Relaxed structures from a DFT study of interstitial H near the interface of HfO2/SiO2 on Si(001)

They can include metastable forms and reference structures, such as a clean host or a free molecule. Learned potentials proposed many of the starting structures, and made any amorphous part.

A periodic cell (H5Hf33O130Si122, charge +1), relaxed in r2SCAN:
290
Lattice="10.8885 0 0 0 10.8885 0 1.0762 -0.3654 37.9438" pbc="T T T"
O 2.849 2.746 0.151
O 8.305 8.149 0.207
Si 9.462 9.291 0.228
Si 4.022 3.878 0.257
Si 2.007 7.067 0.333
Si 1.585 1.748 0.392
Si 4.104 9.411 0.381
Si 7.507 1.818 0.525
Si 7.201 6.988 0.464
Si 9.184 3.6 0.567
Si 0.249 8.169 1.508
Si 2.827 0.069 1.6
Si 5.672 2.799 1.618
Si 8.483 0.054 1.701
Si 3.009 5.482 1.71
Si 5.628 8.213 1.714
Si 0.089 2.782 1.84
Si 8.317 5.401 1.776
Si 4.275 1.401 2.947
Si 9.803 6.812 2.955
Si 1.524 9.547 2.973
Si 7.025 9.599 3.004
Si 6.926 4.112 3.121
Si 1.547 4.165 3.058
Si 4.33 6.831 3.095
Si 9.786 1.321 3.188
Si 8.422 8.193 4.314
Si 5.628 0.046 4.361
Si 2.925 2.755 4.37
Si 0.192 5.509 4.45
Si 2.906 8.21 4.373
Si 0.251 -0.035 4.49
Si 8.336 2.741 4.454
Si 5.631 5.465 4.49
Si 7.017 6.897 5.684
Si 4.257 9.59 5.738
Si 1.579 1.41 5.777
Si 6.983 1.358 5.77
Si 4.256 4.09 5.793
Si 9.7 4.137 5.785
Si 1.583 6.852 5.769
Si 9.736 9.501 5.783
Si 8.366 -0.006 7.114
Si 5.632 2.711 7.124
Si 2.921 5.477 7.137
Si 0.227 8.168 7.148
Si 5.65 8.219 7.087
Si 2.928 0.05 7.167
Si 11.071 2.77 7.157
Si 8.215 5.627 7.355
H 7.215 6.57 8.126
Si 9.74 1.335 8.48
Si 4.332 1.362 8.528
Si 6.989 3.984 8.541
Si 1.594 4.103 8.499
Si 4.347 6.796 8.468
Si 1.595 9.514 8.499
Si 7.049 9.509 8.486
Si 9.834 6.826 8.575
Si 11.082 -0.043 9.843
Si 5.718 -0.006 9.869
Si 8.371 2.652 9.881
Si 2.98 2.768 9.853
Si 5.671 5.408 9.88
Si 11.146 5.424 9.909
Si 2.987 8.158 9.854
Si 8.408 8.164 9.898
Si 1.578 1.369 11.08
Si 9.694 4.077 11.199
Si 1.618 6.815 11.233
Si 7.016 6.794 11.225
Si 4.371 9.521 11.201
Si 7.035 1.325 11.31
Si 4.321 4.102 11.297
Si 9.713 9.539 11.289
Si 2.981 0.074 12.421
Si 11.073 2.647 12.445
Si 8.353 5.447 12.603
Si 2.974 5.507 12.64
Si 5.698 8.168 12.639
Si 11.125 8.165 12.59
Si 8.34 -0.051 12.733
Si 5.689 2.716 12.673
Si 1.534 4.03 13.728
Si 1.684 9.592 13.759
Si 4.295 1.299 13.949
Si 9.803 1.318 13.944
Si 9.755 6.804 13.948
Si 7.024 4.1 14.049
Si 4.273 6.913 14.061
Si 7.014 9.461 14.175
Si 2.634 2.508 15.088
Si 10.953 5.172 15.104
Si 0.572 0.168 15.186
Si 8.742 2.952 15.219
Si 3.29 8.763 15.248
Si 5.861 5.751 15.335
Si 5.11 10.39 15.265
Si 8.259 7.829 15.484
O 1.584 1.374 15.62
O 9.851 4.078 15.694
O 7.086 6.736 15.773
H 0.865 5.798 16.178
O 3.057 3.335 16.415
O 8.193 2.166 16.536
O 11.209 10.226 16.575
H 5.397 -0.066 16.662
O 5.1 5.417 16.731
O 2.498 8.636 16.704
O 8.925 8.097 16.96
Si 1.292 9.347 17.562
O 6.483 3.563 17.855
Si 7.856 2.719 18.026
Si 2.591 3.379 17.971
O 10.032 5.906 17.982
O 1.067 3.974 18.082
Si 5.315 4.648 18.133
Si 9.792 7.494 18.212
O 11.233 8.23 18.24
O 9.224 3.47 18.511
O 2.682 1.888 18.56
O 3.831 4.204 18.645
Si 10.501 4.494 18.66
O 1.973 10.257 18.706
O 7.414 1.522 18.988
O 5.954 5.57 19.296
Si 2.074 0.763 19.536
O 9.002 7.734 19.63
O 0.572 1.286 19.889
O 6.664 10.076 19.983
O 10.726 4.76 20.224
Si 7.529 0.549 20.263
O 9.13 0.274 20.414
Si 6.388 5.194 20.816
O 2.941 0.59 20.878
Si 10.388 1.043 21.05
O 7.832 4.535 21.079
Si 9.196 7.998 21.227
Hf 5.995 8.811 21.323
O 5.283 4.162 21.438
O 6.384 6.671 21.508
O 10.37 8.963 21.569
O 7.087 1.207 21.66
O 3.252 5.764 21.66
Hf 9.716 4.473 21.836
O 10.028 2.428 21.892
O 4.141 8.239 21.871
O 9.321 6.59 22.081
O 1.545 7.702 22.146
O 7.859 8.582 22.054
O 2.85 3.149 22.167
Si 3.887 4.372 22.194
O 11.033 0.288 22.333
Si 3.01 7.192 22.365
O 5.382 10.291 22.58
Hf 3.15 1.043 22.796
O 11.291 4.824 23.144
Hf 0.689 9.241 23.118
Hf 7.58 6.65 23.335
O 2.578 9.963 23.285
Hf 6.576 0.857 23.545
O 4.903 1.972 23.587
O 1.585 1.821 23.731
O 6.467 5.021 23.816
O 3.836 4.609 23.85
O 8.857 4.874 23.946
Hf 10.43 1.547 23.954
O 8.405 1.994 24.006
O 3.343 7.217 24.041
O 5.875 7.63 24.031
Hf 4.43 9.204 24.126
Hf 1.842 3.836 24.172
Hf 10.427 6.041 24.732
O 11.458 7.836 24.654
O 10.629 10.61 24.729
O 8.728 7.464 24.786
O 6.213 10.154 24.895
Hf 7.499 3.618 25.009
Hf 5.035 5.936 24.979
O 3.71 0.348 25.051
O 10.993 3.083 25.253
O 1.375 5.488 25.466
O 6.578 1.68 25.551
Hf 4.538 2.213 25.721
O 2.711 3.019 25.898
O 5.584 4.023 25.927
Hf 2.15 7.326 26.004
O 3.709 8.782 26.027
O 6.693 6.283 26.318
O 3.755 6.034 26.504
O 8.596 9.778 26.519
O 9.783 6.001 26.606
Hf 6.813 -0.238 26.758
O 1.447 0.785 26.846
Hf 8.291 7.596 26.779
Hf 10.514 10.43 26.782
O 7.99 3.766 26.903
O 1.272 9.129 26.862
Hf 3.012 10.485 26.896
O 9.915 1.462 27.027
Hf 0.929 2.725 27.149
O 4.681 0.9 27.35
O 6.49 8.821 27.554
Hf 6.5 4.925 27.884
O 9.967 7.952 28.015
O 1.933 6.909 28.065
O 7.258 1.139 28.193
O 10.381 3.92 28.201
O 2.231 3.798 28.316
Hf 8.867 2.503 28.37
O 4.894 3.674 28.446
Hf 3.369 5.479 28.483
O 8.015 6.179 28.544
Hf 9.947 5.863 28.741
O 5.214 6.395 28.844
O 2.763 9.725 28.856
O 10.61 10.342 28.868
Hf 0.827 8.521 28.966
Hf 5.586 1.886 29.195
O 0.915 1.874 29.346
O 7.286 3.477 29.398
Hf 5.757 8.334 29.38
O 5.395 10.488 29.652
O 3.718 1.513 29.898
O 11.057 6.949 30.111
Hf 2.346 2.977 30.193
O 9.265 1.889 30.27
O 2.895 5.123 30.375
O 7.372 8.211 30.363
Hf 3.591 10.368 30.509
Hf 10.887 0.499 30.575
O 9.524 4.673 30.737
O 4.393 8.476 30.885
O 0.92 9.373 30.877
O 5.842 2.507 31.234
Hf 7.916 3.252 31.381
O 1.933 0.869 31.604
O 1.045 3.7 31.648
Si 7.7 8.417 31.93
Si 10.567 4.515 31.95
O 3.492 3.391 32.067
O 7.064 4.935 32.072
Hf 11.152 7.876 32.117
O 9.161 7.859 32.204
O 9.871 0.099 32.272
O 2.383 7.222 32.252
O 7.446 9.965 32.302
Hf 2.502 5.195 32.442
Si 4.82 2.607 32.503
O 7.801 1.723 32.633
O 11.222 5.825 32.617
O 3.204 9.848 32.695
O 6.491 7.601 32.751
Si 8.396 0.257 32.907
O 4.248 1.131 32.898
O 4.714 5.952 32.94
Hf 4.047 7.963 32.939
Si 2.736 0.484 32.986
O 9.754 3.602 33.062
Si 6.363 5.948 33.08
O 5.429 3.327 33.839
O 11.196 8.725 33.918
O 1.915 0.783 34.313
O 2.417 5.207 34.413
O 8.247 0.073 34.535
O 7.175 5.846 34.499
Si 9.972 3.449 34.713
O 3.405 7.632 34.81
O 11.495 2.893 35.07
O 9.251 7.477 35.242
O 3.474 2.549 35.339
O 8.782 2.522 35.262
O 9.63 4.921 35.28
Si 10.749 8.148 35.341
Si 1.942 1.967 35.426
Si 5.099 2.81 35.358
Si 2.431 6.467 35.418
Si 7.8 1.253 35.537
O 6.188 1.59 35.53
Si 8.477 6.069 35.45
O 11.818 7.001 35.746
O 5.416 3.825 36.606
O 10.789 9.243 36.585
O 1.846 1.283 36.902
O 2.868 5.896 36.889
O 8.149 0.78 37.042
O 7.86 6.007 36.961
H 5.827 9.627 37.12
H 10.778 3.671 37.2
O 4.104 7.905 37.862

A periodic cell (H5Hf33O130Si122, charge +1), relaxed in r2SCAN:
290
Lattice="10.8885 0 0 0 10.8885 0 1.0762 -0.3654 37.9438" pbc="T T T"
O 2.851 2.743 0.144
O 8.311 8.125 0.195
Si 9.46 9.275 0.229
Si 4.034 3.865 0.255
Si 2.003 7.053 0.34
Si 1.588 1.743 0.39
Si 4.102 9.398 0.384
Si 7.514 1.804 0.533
Si 7.194 6.978 0.462
Si 9.185 3.586 0.572
Si 0.241 8.154 1.507
Si 2.825 0.062 1.581
Si 5.678 2.791 1.619
Si 8.489 0.029 1.685
Si 3.029 5.472 1.691
Si 5.63 8.206 1.713
Si 0.098 2.771 1.831
Si 8.301 5.388 1.762
Si 4.271 1.391 2.938
Si 1.562 4.167 3.039
Si 9.775 6.803 2.954
Si 1.526 9.54 2.964
Si 7.034 9.583 3.014
Si 6.93 4.105 3.131
Si 4.341 6.813 3.097
Si 9.783 1.301 3.172
Si 5.633 0.049 4.345
Si 2.928 2.744 4.345
Si 2.91 8.198 4.35
Si 8.405 8.175 4.336
Si 8.349 2.711 4.421
Si 0.194 5.491 4.395
Si 5.645 5.474 4.499
Si 0.258 10.842 4.468
Si 1.53 6.866 5.724
Si 4.275 9.573 5.716
Si 1.607 1.381 5.763
Si 6.979 1.372 5.764
Si 4.258 4.086 5.769
Si 9.734 4.095 5.756
Si 7.065 6.831 5.769
Si 9.729 9.507 5.77
Si 2.949 0.03 7.139
Si 8.364 0.005 7.098
Si 0.218 2.73 7.117
Si 5.624 2.729 7.125
Si 2.845 5.45 7.055
Si 8.404 5.463 7.147
Si 5.702 8.246 7.07
Si 11.085 8.169 7.143
Si 4.08 7.031 8.248
Si 4.319 1.372 8.517
Si 9.732 1.352 8.467
Si 7.056 4.032 8.467
Si 1.561 4.112 8.495
Si 9.756 6.807 8.528
Si 1.547 9.558 8.477
Si 7.04 9.558 8.507
H 4.832 6.009 9.213
Si 11.056 -0.016 9.837
Si 2.965 2.772 9.832
Si 5.701 0.027 9.869
Si 8.38 2.678 9.863
Si 11.099 5.438 9.884
Si 2.905 8.233 9.872
Si 8.388 8.178 9.869
Si 5.883 5.216 10.101
Si 1.575 1.372 11.086
Si 9.7 4.073 11.207
Si 1.593 6.801 11.218
Si 4.372 9.537 11.203
Si 7.042 1.341 11.3
Si 7.051 6.845 11.284
Si 9.72 9.526 11.279
Si 4.309 4.021 11.354
Si 2.982 0.076 12.42
Si 11.074 2.645 12.448
Si 8.376 5.44 12.621
Si 2.978 5.509 12.621
Si 11.128 8.16 12.592
Si 8.341 -0.056 12.712
Si 5.704 2.676 12.72
Si 5.677 8.178 12.657
Si 1.544 4.029 13.725
Si 1.682 9.596 13.762
Si 9.795 1.312 13.941
Si 4.288 1.275 13.98
Si 9.765 6.807 13.968
Si 7.028 4.105 14.065
Si 4.26 6.906 14.07
Si 7.012 9.471 14.179
Si 2.632 2.507 15.092
Si 10.966 5.168 15.108
Si 0.563 0.168 15.183
Si 8.748 2.949 15.219
Si 5.854 5.752 15.337
Si 3.279 8.755 15.251
Si 5.105 10.369 15.287
Si 8.254 7.835 15.484
O 1.567 1.382 15.616
O 9.869 4.065 15.689
O 7.072 6.75 15.763
H 0.878 5.791 16.183
O 3.048 3.337 16.418
O 8.193 2.164 16.534
O 11.201 10.226 16.571
H 5.387 -0.088 16.684
O 5.099 5.416 16.733
O 2.482 8.627 16.701
O 8.915 8.097 16.962
Si 1.282 9.347 17.562
O 6.473 3.552 17.851
Si 7.851 2.715 18.026
Si 2.584 3.379 17.976
O 10.028 5.906 17.976
O 1.06 3.974 18.084
Si 5.312 4.643 18.136
Si 9.783 7.493 18.214
O 11.223 8.232 18.241
O 9.216 3.473 18.506
O 2.677 1.888 18.561
O 3.825 4.205 18.645
Si 10.494 4.495 18.661
O 1.971 10.258 18.699
O 7.414 1.514 18.984
O 5.958 5.562 19.295
Si 2.071 0.76 19.538
O 8.993 7.729 19.631
O 0.569 1.28 19.889
O 6.661 10.071 19.983
O 10.719 4.762 20.223
Si 7.526 0.544 20.263
O 9.128 0.269 20.412
Si 6.389 5.19 20.818
O 2.939 0.584 20.878
Si 10.384 1.039 21.052
O 7.831 4.528 21.079
Si 9.194 7.995 21.228
Hf 5.993 8.808 21.327
O 5.282 4.158 21.437
O 6.386 6.667 21.506
O 10.373 8.957 21.561
O 7.085 1.203 21.658
O 3.251 5.758 21.659
Hf 9.714 4.469 21.84
O 10.027 2.425 21.89
O 4.14 8.233 21.864
O 9.319 6.586 22.08
O 1.544 7.696 22.146
O 7.86 8.581 22.057
O 2.851 3.143 22.167
Si 3.886 4.368 22.194
O 11.027 0.281 22.334
Si 3.009 7.188 22.364
O 5.378 10.289 22.58
Hf 3.151 1.038 22.798
O 11.291 4.819 23.144
Hf 0.687 9.234 23.117
Hf 7.581 6.648 23.337
O 2.575 9.957 23.284
Hf 6.575 0.852 23.547
O 4.903 1.968 23.588
O 1.584 1.814 23.729
O 3.835 4.606 23.85
O 6.467 5.018 23.814
O 8.857 4.869 23.945
Hf 10.429 1.54 23.958
O 8.404 1.99 24.005
O 3.344 7.214 24.039
O 5.874 7.627 24.027
Hf 4.428 9.201 24.129
Hf 1.841 3.83 24.173
Hf 10.427 6.035 24.735
O 11.458 7.83 24.654
O 10.628 10.602 24.729
O 8.729 7.459 24.788
O 6.213 10.15 24.894
O 3.71 0.342 25.048
Hf 7.498 3.613 25.009
Hf 5.035 5.931 24.979
O 10.994 3.078 25.254
O 6.578 1.675 25.55
O 1.376 5.482 25.465
Hf 4.539 2.207 25.723
O 2.711 3.012 25.896
O 5.583 4.018 25.923
Hf 2.15 7.32 26.005
O 3.71 8.777 26.028
O 6.694 6.277 26.316
O 3.755 6.028 26.503
O 8.595 9.773 26.52
O 9.784 5.995 26.607
Hf 6.811 -0.244 26.76
O 1.446 0.779 26.843
Hf 8.291 7.591 26.783
Hf 10.513 10.423 26.784
O 7.99 3.761 26.901
O 1.272 9.122 26.861
Hf 3.011 10.479 26.898
O 9.915 1.456 27.026
Hf 0.93 2.718 27.152
O 4.683 0.89 27.348
O 6.49 8.813 27.553
Hf 6.501 4.919 27.885
O 9.966 7.946 28.015
O 1.935 6.904 28.064
O 7.259 1.133 28.192
O 10.381 3.915 28.2
O 2.233 3.791 28.315
Hf 8.867 2.497 28.371
O 4.896 3.665 28.442
Hf 3.37 5.473 28.485
O 8.015 6.174 28.543
Hf 9.947 5.856 28.745
O 5.215 6.387 28.843
O 2.762 9.721 28.857
O 10.611 10.336 28.868
Hf 0.827 8.515 28.968
Hf 5.588 1.88 29.196
O 0.915 1.868 29.342
O 7.288 3.472 29.397
Hf 5.757 8.327 29.382
O 5.397 10.482 29.651
O 3.719 1.507 29.895
O 11.06 6.941 30.11
Hf 2.346 2.97 30.194
O 9.267 1.883 30.269
O 2.895 5.115 30.374
O 7.373 8.206 30.363
Hf 3.593 10.362 30.51
Hf 10.889 0.492 30.576
O 9.526 4.667 30.736
O 4.393 8.47 30.884
O 0.918 9.366 30.877
O 5.844 2.499 31.232
Hf 7.918 3.246 31.383
O 1.934 0.863 31.6
O 1.046 3.692 31.649
Si 7.7 8.409 31.93
Si 10.568 4.508 31.951
O 3.494 3.384 32.064
O 7.061 4.929 32.066
Hf 11.153 7.869 32.12
O 9.161 7.849 32.201
O 9.872 0.092 32.27
O 2.384 7.216 32.252
O 7.448 9.957 32.305
Hf 2.504 5.188 32.445
Si 4.821 2.599 32.501
O 7.802 1.714 32.63
O 11.225 5.819 32.617
O 6.49 7.593 32.749
O 3.201 9.841 32.694
Si 8.398 0.249 32.91
O 4.248 1.122 32.89
O 4.712 5.945 32.937
Hf 4.046 7.957 32.943
Si 2.735 0.477 32.984
O 9.751 3.597 33.06
Si 6.362 5.94 33.078
O 5.432 3.317 33.836
O 11.194 8.719 33.919
O 1.914 0.781 34.309
O 2.42 5.199 34.414
O 8.253 0.066 34.537
O 7.174 5.836 34.495
Si 9.97 3.443 34.714
O 3.405 7.621 34.81
O 11.495 2.889 35.067
O 9.248 7.469 35.238
O 3.476 2.543 35.332
O 8.78 2.515 35.259
O 9.626 4.915 35.281
Si 10.747 8.139 35.342
Si 1.943 1.963 35.424
Si 5.103 2.8 35.356
Si 2.43 6.457 35.421
Si 7.801 1.245 35.54
O 6.188 1.575 35.522
Si 8.473 6.062 35.45
O 11.815 6.988 35.738
O 5.428 3.812 36.603
O 10.791 9.231 36.585
O 1.848 1.277 36.897
O 2.863 5.886 36.891
O 8.145 0.779 37.046
O 7.848 6.002 36.956
H 5.832 9.605 37.122
H 10.765 3.655 37.199
O 4.094 7.897 37.866

A periodic cell (H5Hf33O130Si122, charge +1), relaxed in r2SCAN:
290
Lattice="10.8885 0 0 0 10.8885 0 1.0762 -0.3654 37.9438" pbc="T T T"
O 2.877 2.728 0.154
O 8.334 8.118 0.207
Si 9.482 9.269 0.237
Si 4.056 3.854 0.259
Si 2.018 7.036 0.34
Si 1.608 1.733 0.392
Si 4.125 9.372 0.369
Si 7.541 1.799 0.535
Si 7.219 6.969 0.472
Si 9.212 3.582 0.577
Si 0.266 8.146 1.516
Si 2.841 0.031 1.56
Si 5.702 2.782 1.622
Si 8.511 0.024 1.691
Si 3.049 5.461 1.693
Si 5.654 8.2 1.717
Si 0.122 2.764 1.836
Si 8.337 5.385 1.773
Si 4.308 1.336 2.908
Si 1.587 4.162 3.045
Si 9.813 6.793 2.977
Si 1.547 9.536 2.974
Si 7.062 9.571 3.021
Si 6.955 4.1 3.133
Si 4.344 6.819 3.094
Si 9.802 1.301 3.177
Si 2.932 2.669 4.289
Si 8.433 8.17 4.348
Si 5.656 0.02 4.361
Si 8.372 2.709 4.429
Si 0.231 5.477 4.427
Si 2.937 8.21 4.369
Si 5.697 5.526 4.488
Si 0.276 10.844 4.477
Si 4.483 3.877 5.57
Si 1.54 6.899 5.746
Si 7.028 1.336 5.763
Si 1.626 1.373 5.786
Si 9.745 4.098 5.77
Si 7.094 6.857 5.81
Si 9.751 9.509 5.783
Si 4.304 9.557 5.753
H 3.381 4.503 6.525
Si 8.391 -0.007 7.117
Si 0.224 2.739 7.125
Si 5.687 8.217 7.127
Si 2.966 0.021 7.157
Si 5.71 2.683 7.155
Si 8.414 5.459 7.166
Si 11.088 8.187 7.175
Si 2.719 5.693 7.351
Si 4.312 1.39 8.526
Si 9.731 1.371 8.483
Si 7.021 4.1 8.504
Si 4.351 6.861 8.539
Si 1.58 9.546 8.506
Si 7.039 9.566 8.516
Si 1.502 4.114 8.568
Si 9.745 6.825 8.551
Si 11.066 -0.008 9.844
Si 5.698 0.044 9.879
Si 8.356 2.715 9.864
Si 2.968 2.802 9.856
Si 5.665 5.442 9.888
Si 11.063 5.469 9.943
Si 2.95 8.208 9.886
Si 8.369 8.193 9.895
Si 1.569 1.394 11.09
Si 9.666 4.089 11.237
Si 1.59 6.835 11.246
Si 6.998 6.828 11.246
Si 4.364 9.558 11.222
Si 7.033 1.371 11.303
Si 4.323 4.116 11.301
Si 9.713 9.549 11.284
Si 2.972 0.102 12.426
Si 11.065 2.665 12.455
Si 2.969 5.527 12.63
Si 8.332 5.471 12.615
Si 11.113 8.188 12.605
Si 8.334 -0.029 12.714
Si 5.685 2.737 12.683
Si 5.684 8.195 12.653
Si 1.532 4.052 13.731
Si 1.673 9.623 13.768
Si 9.789 1.333 13.948
Si 4.284 1.323 13.959
Si 9.738 6.826 13.959
Si 7.008 4.129 14.066
Si 4.256 6.934 14.069
Si 7.007 9.493 14.178
Si 2.626 2.531 15.092
Si 10.944 5.193 15.101
Si 0.559 0.193 15.191
Si 8.731 2.971 15.216
Si 3.279 8.785 15.248
Si 5.843 5.777 15.343
Si 5.099 10.411 15.268
Si 8.244 7.857 15.488
O 1.567 1.403 15.623
O 9.849 4.09 15.688
O 7.059 6.776 15.775
H 0.855 5.82 16.175
O 3.052 3.355 16.42
O 8.183 2.184 16.533
O 11.198 10.25 16.581
H 5.38 -0.041 16.665
O 5.092 5.437 16.741
O 2.485 8.655 16.701
O 8.913 8.114 16.965
Si 1.282 9.367 17.563
O 6.47 3.57 17.86
Si 7.848 2.732 18.027
Si 2.584 3.396 17.976
O 10.026 5.922 17.982
O 1.059 3.989 18.082
Si 5.308 4.661 18.14
Si 9.784 7.51 18.214
O 11.224 8.248 18.24
O 9.215 3.487 18.507
O 2.677 1.904 18.562
O 3.822 4.22 18.652
Si 10.493 4.509 18.66
O 1.969 10.271 18.707
O 7.417 1.53 18.987
O 5.954 5.579 19.302
Si 2.072 0.776 19.538
O 8.996 7.744 19.635
O 0.571 1.298 19.894
O 6.665 10.084 19.985
O 10.72 4.77 20.224
Si 7.529 0.558 20.264
O 9.131 0.281 20.416
Si 6.39 5.2 20.821
O 2.943 0.599 20.879
Si 10.387 1.05 21.055
O 7.833 4.54 21.083
Si 9.196 8.005 21.232
Hf 5.998 8.818 21.325
O 5.285 4.166 21.442
O 6.387 6.676 21.514
O 10.373 8.967 21.571
O 7.088 1.215 21.662
O 3.255 5.768 21.663
Hf 9.717 4.479 21.84
O 10.029 2.434 21.897
O 4.146 8.243 21.877
O 9.322 6.596 22.084
O 1.548 7.707 22.149
O 7.86 8.59 22.06
O 2.853 3.153 22.172
Si 3.889 4.377 22.198
O 11.032 0.292 22.335
Si 3.013 7.196 22.369
O 5.385 10.296 22.583
Hf 3.154 1.046 22.798
O 11.294 4.828 23.147
Hf 0.691 9.244 23.121
Hf 7.583 6.654 23.34
O 2.581 9.967 23.287
Hf 6.579 0.86 23.548
O 4.906 1.974 23.591
O 1.588 1.822 23.733
O 6.471 5.023 23.82
O 3.839 4.614 23.854
O 8.861 4.877 23.95
Hf 10.433 1.549 23.959
O 8.408 1.996 24.01
O 3.346 7.221 24.045
O 5.879 7.632 24.039
Hf 4.434 9.206 24.13
Hf 1.846 3.838 24.175
Hf 10.431 6.043 24.736
O 11.462 7.838 24.657
O 10.634 10.611 24.733
O 8.732 7.465 24.792
O 6.218 10.156 24.897
Hf 7.503 3.619 25.013
Hf 5.039 5.937 24.984
O 3.715 0.347 25.056
O 10.998 3.084 25.257
O 1.38 5.49 25.469
O 6.582 1.681 25.554
Hf 4.543 2.212 25.726
O 2.715 3.02 25.899
O 5.588 4.023 25.93
Hf 2.155 7.327 26.007
O 3.714 8.782 26.031
O 6.7 6.281 26.323
O 3.759 6.034 26.508
O 8.602 9.777 26.524
O 9.788 6 26.61
Hf 6.818 -0.24 26.761
O 1.453 0.784 26.85
Hf 8.296 7.595 26.786
Hf 10.52 10.429 26.785
O 7.995 3.764 26.907
O 1.278 9.128 26.866
Hf 3.018 10.484 26.902
O 9.923 1.462 27.031
Hf 0.935 2.724 27.153
O 4.688 0.897 27.354
O 6.497 8.819 27.559
Hf 6.506 4.922 27.89
O 9.971 7.949 28.022
O 1.938 6.908 28.069
O 7.265 1.136 28.195
O 10.387 3.918 28.205
O 2.238 3.796 28.319
Hf 8.873 2.501 28.374
O 4.901 3.669 28.45
Hf 3.374 5.478 28.487
O 8.021 6.176 28.55
Hf 9.953 5.86 28.747
O 5.22 6.392 28.848
O 2.769 9.722 28.862
O 10.618 10.339 28.872
Hf 0.832 8.518 28.971
Hf 5.594 1.883 29.199
O 0.923 1.872 29.35
O 7.294 3.474 29.403
Hf 5.765 8.33 29.387
O 5.403 10.482 29.656
O 3.727 1.508 29.902
O 11.065 6.944 30.116
Hf 2.356 2.973 30.195
O 9.273 1.884 30.274
O 2.903 5.119 30.379
O 7.379 8.206 30.37
Hf 3.6 10.362 30.515
Hf 10.896 0.495 30.579
O 9.533 4.667 30.743
O 4.402 8.471 30.892
O 0.926 9.367 30.881
O 5.853 2.498 31.237
Hf 7.926 3.246 31.387
O 1.942 0.861 31.608
O 1.056 3.693 31.652
Si 7.708 8.411 31.937
Si 10.577 4.508 31.955
O 3.504 3.385 32.068
O 7.073 4.929 32.078
Hf 11.161 7.87 32.123
O 9.169 7.852 32.209
O 9.881 0.093 32.275
O 2.392 7.216 32.258
O 7.456 9.959 32.311
Hf 2.512 5.189 32.446
Si 4.83 2.599 32.506
O 7.811 1.716 32.639
O 11.233 5.819 32.621
O 3.21 9.84 32.704
O 6.5 7.594 32.759
Si 8.408 0.251 32.914
O 4.256 1.123 32.899
O 4.723 5.946 32.945
Hf 4.055 7.956 32.949
Si 2.745 0.477 32.99
O 9.765 3.594 33.067
Si 6.372 5.941 33.087
O 5.442 3.316 33.842
O 11.204 8.716 33.925
O 1.925 0.781 34.316
O 2.427 5.191 34.417
O 8.266 0.065 34.543
O 7.183 5.838 34.507
Si 9.983 3.442 34.718
O 3.414 7.614 34.819
O 11.507 2.888 35.077
O 3.489 2.542 35.343
O 8.794 2.515 35.269
O 9.639 4.914 35.285
O 9.258 7.469 35.25
Si 10.759 8.135 35.348
Si 1.956 1.963 35.43
Si 5.115 2.797 35.361
Si 2.438 6.448 35.425
Si 7.815 1.244 35.544
O 6.202 1.573 35.529
Si 8.486 6.06 35.458
O 11.824 6.982 35.745
O 5.444 3.808 36.609
O 10.809 9.225 36.594
O 1.862 1.276 36.905
O 2.864 5.869 36.896
O 7.869 5.992 36.969
O 8.16 0.777 37.051
H 5.856 9.578 37.108
H 10.791 3.663 37.207
O 4.128 7.86 37.857
